Relaxed crystal structures

LaB3O6 (Cc), relaxed in r2SCAN:
{"group": "Cc", "cell": {"a": 8.903, "b": 4.521, "c": 8.884, "beta": 102.3}, "sites": [["La", "4a", 0.02, 0.0567, 0.993], ["B", "4a", 0.1212, 0.416, 0.3088], ["B", "4a", 0.2488, 0.4404, 0.6057], ["B", "4a", 0.3276, 0.9382, 0.7352], ["O", "4a", 0.1087, 0.5478, 0.1589], ["O", "4a", 0.1755, 0.1049, 0.2907], ["O", "4a", 0.2251, 0.5529, 0.4425], ["O", "4a", 0.2992, 0.1335, 0.602], ["O", "4a", 0.3684, 0.6318, 0.696], ["O", "4a", 0.4628, 0.0574, 0.8485]]}
